Relaxed surfaces of SrGa2O4 (P21/c)

Miller indices refer to the conventional cell with roughly a = 8.4 Å, b = 9.0 Å, c = 10.7 Å, beta = 94.0°. A slab's termination, or an adsorbate's site, needn't be the most stable one. Unless it was free, the lattice is the bulk crystal's, which may come from another functional.

A (100) slab with Sr4O4 beyond the crystal's formula (Ga64O132Sr36), relaxed in r2SCAN:
232
Lattice="8.9895 0 0 0 21.3744 0 0 0 32.489" pbc="T T F"
O 8.854 12.423 7.719
O 8.971 1.587 7.782
O 4.442 17.706 7.757
O 4.607 2.543 7.882
Sr 6.521 11.807 7.91
O 4.632 13.45 7.921
O 8.747 18.66 7.856
Sr 6.594 0.96 7.972
Sr 6.813 17.023 7.979
Sr 2.211 13.71 8.142
Sr 2.173 2.862 8.233
Sr 2.215 19.016 8.257
O 2.249 11.27 8.963
O 2.146 0.029 9.109
O 2.272 5.309 9.087
O 2.283 16.107 9.109
Ga 0.482 11.65 9.23
Ga 0.441 0.761 9.321
Ga 3.974 16.877 9.294
Ga 5.036 3.108 9.545
Ga 8.341 19.213 9.537
O 6.735 7.815 9.627
Ga 5.086 13.954 9.608
O 5.128 10.465 9.654
O 8.329 15.838 9.743
O 8.333 4.988 9.8
Ga 3.775 5.966 9.8
O 5.079 21.091 9.751
O 6.679 2.336 9.937
O 8.257 10.412 9.9
O 6.75 13.144 9.861
O 5.277 15.751 9.939
O 6.702 18.421 9.918
O 8.125 21 9.925
Ga 8.279 8.635 9.955
O 5.121 4.869 10.108
Ga 0.888 5.787 10.239
Ga 3.54 11.272 10.22
Ga 3.479 0.468 10.307
Ga 5.331 8.779 10.35
Ga 0.945 16.583 10.285
O 3.873 7.652 10.358
O 0.701 13.157 10.387
O 3.738 18.394 10.417
O 0.659 2.269 10.456
O 3.65 2.305 10.515
Ga 8.131 3.316 10.496
O 0.646 7.626 10.488
Ga 8.156 14.151 10.474
O 0.753 18.423 10.493
Ga 5.269 19.416 10.502
O 3.939 13.032 10.738
Sr 6.764 6.007 11.62
Sr 6.596 11.484 11.736
Sr 6.713 0.643 11.819
O 3.14 10.464 11.835
Sr 6.717 16.75 11.808
O 1.584 5.311 11.897
O 6.064 9.043 12.048
O 1.414 16.012 11.978
O 3.026 21.24 11.99
O 7.553 3.749 12.21
O 7.522 14.478 12.188
O 5.878 19.768 12.222
Sr 2.328 8.164 12.307
Sr 2.184 13.639 12.328
Sr 2.148 2.811 12.38
Sr 2.296 18.852 12.395
O 5.028 6.649 13.263
O 8.409 1.298 13.439
O 8.348 11.996 13.351
O 4.961 17.354 13.376
Ga 0.872 5.54 13.614
Ga 3.633 10.87 13.575
Ga 3.628 0.18 13.71
O 8.31 6.536 13.696
Ga 5.478 8.396 13.681
Ga 0.795 16.241 13.71
Ga 8.017 3.059 13.829
O 5.174 11.873 13.784
Ga 8.003 13.755 13.798
O 5.182 1.169 13.861
O 8.227 17.217 13.874
Ga 5.404 19.082 13.854
O 0.742 9.267 13.961
O 3.74 3.906 14.079
O 3.69 14.611 14.15
O 0.721 19.939 14.126
O 2.23 11.874 14.209
O 2.258 6.529 14.317
O 3.909 9.192 14.299
Ga 0.573 11.052 14.344
O 2.23 1.177 14.382
O 0.606 3.884 14.386
Ga 3.921 5.704 14.384
O 0.581 14.546 14.402
O 2.189 17.213 14.417
Ga 0.574 0.35 14.496
Ga 3.856 16.405 14.481
O 3.856 19.896 14.48
Ga 8.472 8.124 14.649
Ga 5 13.466 14.726
Ga 5.004 2.78 14.776
Ga 8.426 18.821 14.796
O 6.788 8.797 14.896
O 6.693 3.442 15.036
O 6.67 14.164 14.989
O 6.741 19.491 15.039
O 8.957 11.47 16.036
O 4.597 6.132 16.051
O 4.564 16.879 16.116
O 8.914 0.781 16.174
Sr 7.081 5.584 16.206
Sr 2.598 8.111 16.225
Sr 6.453 10.926 16.151
Sr 1.95 13.455 16.213
Sr 6.391 0.25 16.264
Sr 1.909 2.777 16.283
O 0.076 7.58 16.315
Sr 7.039 16.28 16.276
Sr 2.537 18.809 16.338
O 4.393 2.228 16.438
O 4.426 12.857 16.373
O 0.032 18.266 16.453
O 2.248 10.244 17.45
O 2.297 4.919 17.453
O 2.319 15.571 17.5
O 2.202 20.938 17.593
Ga 3.985 5.581 17.713
Ga 0.563 10.914 17.693
Ga 0.518 0.237 17.84
Ga 3.989 16.269 17.763
Ga 8.416 8.011 17.993
O 5.134 9.839 18.009
Ga 5.134 13.33 18.008
Ga 5.068 2.657 18.105
O 8.384 4.476 18.103
O 6.76 7.184 18.107
O 6.801 12.523 18.072
O 8.408 15.189 18.087
Ga 8.417 18.684 18.145
O 6.732 1.832 18.172
O 5.081 20.544 18.19
O 5.3 15.125 18.339
O 6.76 17.861 18.28
O 5.249 4.455 18.41
O 8.269 9.796 18.363
O 8.247 20.468 18.528
O 3.808 7.192 18.628
Ga 3.585 10.653 18.635
O 0.762 12.518 18.615
Ga 0.973 5.302 18.66
Ga 0.986 15.98 18.691
O 3.816 17.862 18.705
O 0.68 1.825 18.793
Ga 5.362 8.181 18.779
Ga 8.194 13.494 18.779
Ga 3.512 21.339 18.808
Ga 8.118 2.821 18.875
Ga 5.356 18.866 18.914
O 0.58 7.063 19.05
O 4.028 12.382 19.113
O 0.641 17.739 19.138
O 3.961 1.711 19.226
Sr 6.842 5.55 20.109
Sr 6.694 10.884 20.094
Sr 6.662 0.197 20.182
Sr 6.806 16.097 20.161
O 1.436 4.612 20.279
O 3.112 9.968 20.267
O 1.468 15.257 20.301
O 2.926 20.692 20.441
O 5.964 8.495 20.499
O 7.576 13.723 20.511
O 7.405 3.05 20.592
Sr 2.276 7.718 20.67
Sr 2.273 12.985 20.681
O 5.85 19.271 20.654
Sr 2.393 18.251 20.753
Sr 2.225 2.354 20.869
O 5.051 16.704 21.751
O 8.344 0.734 22.001
Ga 0.858 5.045 21.993
O 5.339 6.056 21.974
O 8.33 6.091 22.033
Ga 3.721 10.319 21.987
O 8.236 11.312 21.996
Ga 0.834 15.584 22.015
O 5.117 0.709 22.131
O 5.251 11.341 22.072
O 8.289 16.578 22.102
Ga 3.658 20.956 22.139
Ga 5.51 7.893 22.182
Ga 8.045 13.152 22.204
Ga 8.102 2.574 22.25
Ga 5.449 18.463 22.269
O 3.869 3.492 22.381
Ga 0.71 21.101 22.534
O 2.311 6.025 22.552
O 0.865 8.735 22.564
O 2.288 11.314 22.571
O 3.712 13.984 22.55
O 2.24 16.591 22.628
O 0.733 19.323 22.589
Ga 5.214 2.395 22.689
O 0.657 3.373 22.689
O 3.911 8.644 22.738
O 0.661 13.897 22.746
O 3.861 19.27 22.835
O 2.254 0.546 22.862
Ga 3.953 5.253 22.944
Ga 3.904 15.781 22.881
Ga 0.649 10.522 22.952
Ga 8.548 7.599 23.168
Ga 5.016 12.858 23.195
Ga 8.508 18.085 23.259
O 6.717 3.052 23.402
O 6.844 8.331 23.38
O 6.707 13.628 23.38
O 6.74 18.465 23.526
Sr 6.774 10.719 24.232
Sr 6.817 5.499 24.256
Sr 6.779 16.025 24.347
Sr 2.395 7.401 24.517
Sr 2.176 12.712 24.51
O 4.382 5.818 24.607
O 0.243 11.075 24.633
O 4.357 16.285 24.568
Sr 2.469 17.928 24.579
O 0.019 6.774 24.707
O 4.548 12.029 24.732
O 0.135 17.312 24.77

A (100) slab with Ga8O12 beyond the crystal's formula (Ga64O124Sr28), relaxed in r2SCAN:
216
Lattice="8.9895 0 0 0 21.3744 0 0 0 32.489" pbc="T T F"
O 8.876 1.624 7.766
Sr 6.522 1.09 7.92
O 4.528 2.637 8.011
Sr 2.132 2.896 8.051
O 2.183 10.909 9.046
O 2.24 0.521 9.055
O 2.279 5.282 9.127
O 2.23 16.263 9.065
Ga 0.475 0.912 9.318
Ga 5.041 3.162 9.659
O 6.748 7.743 9.705
O 6.742 13.126 9.651
O 6.742 18.515 9.708
O 5.141 21.155 9.718
Ga 3.764 5.986 9.827
O 5.145 10.406 9.846
Ga 3.735 16.784 9.778
O 6.738 2.425 9.857
O 8.305 5.099 9.877
Ga 0.721 11.413 9.853
O 8.299 15.801 9.938
Ga 8.288 8.553 9.99
Ga 5.197 13.922 9.961
O 8.218 21.123 10.024
O 5.117 15.698 10.084
Ga 8.267 19.353 10.076
O 5.114 4.92 10.193
O 8.33 10.327 10.168
Ga 3.55 11.142 10.215
Ga 3.538 0.536 10.299
Ga 0.91 5.804 10.273
Ga 0.904 16.553 10.271
O 0.704 2.44 10.432
O 3.854 7.654 10.427
Ga 5.356 8.713 10.417
Ga 5.363 19.498 10.441
Ga 8.138 3.402 10.502
O 0.732 7.646 10.478
Ga 8.074 14.099 10.464
O 3.903 18.401 10.486
O 0.555 13.022 10.597
O 3.866 12.958 10.599
O 0.612 18.366 10.67
O 4.015 2.237 10.9
Sr 6.737 6.006 11.714
Sr 6.616 11.42 11.695
Sr 6.77 16.79 11.702
Sr 6.541 0.85 11.798
O 2.919 10.603 11.893
O 1.58 16.016 11.936
O 3.147 21.118 11.931
O 1.581 5.358 11.952
O 6.081 8.994 12.126
O 7.254 14.322 12.141
O 6.106 19.741 12.144
O 7.472 3.708 12.219
Sr 2.193 2.901 12.361
Sr 2.316 8.172 12.363
Sr 2.224 13.596 12.35
Sr 2.342 18.848 12.397
O 4.972 6.664 13.298
O 5.005 17.365 13.323
O 8.339 1.282 13.421
O 8.301 11.958 13.397
Ga 3.577 10.891 13.613
Ga 0.863 16.233 13.646
Ga 3.627 0.176 13.665
Ga 0.851 5.556 13.665
Ga 5.457 8.391 13.749
Ga 8.001 3.05 13.834
O 8.285 6.542 13.757
O 5.122 11.896 13.752
Ga 7.938 13.732 13.75
O 8.29 17.206 13.773
Ga 5.479 19.102 13.765
O 5.176 1.158 13.896
O 0.726 9.273 14.05
O 3.707 3.915 14.149
O 3.714 14.626 14.115
O 0.759 19.936 14.085
O 2.214 1.18 14.276
O 3.879 9.214 14.318
O 2.194 11.896 14.296
O 0.551 14.529 14.283
Ga 0.558 0.35 14.425
O 0.591 3.875 14.377
Ga 3.89 5.715 14.429
O 2.226 6.541 14.386
Ga 0.539 11.061 14.41
Ga 3.914 16.419 14.449
O 2.232 17.203 14.402
O 3.917 19.883 14.411
Ga 8.445 8.129 14.717
Ga 4.991 13.468 14.74
Ga 8.468 18.796 14.732
Ga 5 2.781 14.783
O 6.682 3.457 15.044
O 6.753 8.779 14.985
O 6.671 14.141 15.016
O 6.786 19.462 14.996
O 8.939 0.79 16.115
O 4.604 6.169 16.065
O 8.922 11.506 16.1
O 4.605 16.857 16.103
Sr 6.419 0.228 16.209
Sr 1.925 2.769 16.236
Sr 6.42 10.929 16.188
Sr 1.904 13.475 16.227
Sr 7.064 5.592 16.253
Sr 2.571 8.133 16.28
Sr 7.086 16.26 16.262
Sr 2.569 18.806 16.301
O 4.385 2.192 16.424
O 0.051 7.571 16.374
O 4.385 12.878 16.386
O 0.068 18.229 16.389
O 2.308 4.904 17.445
O 2.204 10.273 17.493
O 2.319 15.594 17.473
O 2.237 20.956 17.504
Ga 3.99 5.579 17.706
Ga 3.999 16.267 17.749
Ga 0.544 0.231 17.772
Ga 0.522 10.939 17.757
Ga 5.076 13.316 18.04
O 6.763 1.82 18.103
Ga 5.099 2.645 18.06
O 8.399 4.486 18.112
Ga 8.431 8.01 18.064
O 5.073 9.853 18.078
O 6.758 12.532 18.087
Ga 8.45 18.674 18.078
O 6.776 7.181 18.213
O 8.439 15.206 18.206
O 6.795 17.839 18.193
O 5.11 20.521 18.171
O 5.282 4.446 18.34
O 8.23 9.8 18.404
O 5.276 15.109 18.374
O 8.264 20.462 18.439
O 3.813 7.203 18.593
O 0.705 1.819 18.732
Ga 0.988 5.311 18.654
Ga 3.51 10.634 18.724
O 0.699 12.529 18.716
Ga 1.052 16.003 18.739
O 3.868 17.839 18.737
Ga 3.533 21.344 18.74
Ga 8.138 2.805 18.824
Ga 5.362 8.185 18.824
Ga 8.126 13.502 18.843
Ga 5.413 18.844 18.876
O 0.65 7.079 19.068
O 0.689 17.777 19.092
O 4.018 1.697 19.191
O 3.984 12.37 19.166
Sr 6.673 0.189 20.126
Sr 6.796 5.46 20.128
Sr 6.648 10.887 20.092
Sr 6.766 16.14 20.139
O 1.518 4.653 20.27
O 2.884 9.994 20.345
O 1.735 15.413 20.348
O 2.909 20.741 20.363
O 7.408 3.003 20.537
O 5.843 8.617 20.558
O 7.409 13.719 20.553
O 6.071 19.133 20.596
Sr 2.448 7.511 20.691
Sr 2.252 2.355 20.775
Sr 2.22 12.945 20.787
Sr 2.374 18.316 20.794
O 4.974 6.123 21.589
O 8.377 11.369 21.819
O 8.435 16.713 21.892
O 5.124 16.777 21.89
O 8.258 0.714 22.011
Ga 0.852 4.959 21.987
Ga 3.627 10.237 22.048
O 5.086 11.334 22.003
Ga 0.915 15.636 22.025
O 5.136 0.706 22.062
O 8.285 5.921 22.057
Ga 3.633 21.022 22.072
Ga 8.079 2.557 22.216
Ga 5.452 7.825 22.19
Ga 8.085 13.182 22.218
O 3.876 3.441 22.296
Ga 5.439 18.594 22.274
O 0.659 19.408 22.321
Ga 0.722 10.382 22.413
O 3.873 14.037 22.405
O 0.772 8.612 22.465
Ga 3.793 15.813 22.528
Ga 0.702 21.182 22.499
O 0.684 3.262 22.612
O 2.251 5.936 22.632
O 0.69 13.934 22.551
Ga 8.269 18.323 22.636
O 3.845 19.329 22.643
Ga 5.226 2.375 22.662
Ga 5.254 12.952 22.711
O 2.241 0.618 22.784
Ga 3.948 5.199 22.83
O 3.849 8.58 22.771
O 2.248 11.22 22.781
O 2.248 16.609 22.838
Ga 8.514 7.449 23.171
O 6.711 3.079 23.362
O 6.75 7.84 23.434
O 6.76 13.472 23.424
O 6.807 18.826 23.443
Sr 6.858 5.465 24.438
O 4.462 5.723 24.478
Sr 2.468 7.271 24.569
O 0.114 6.737 24.723
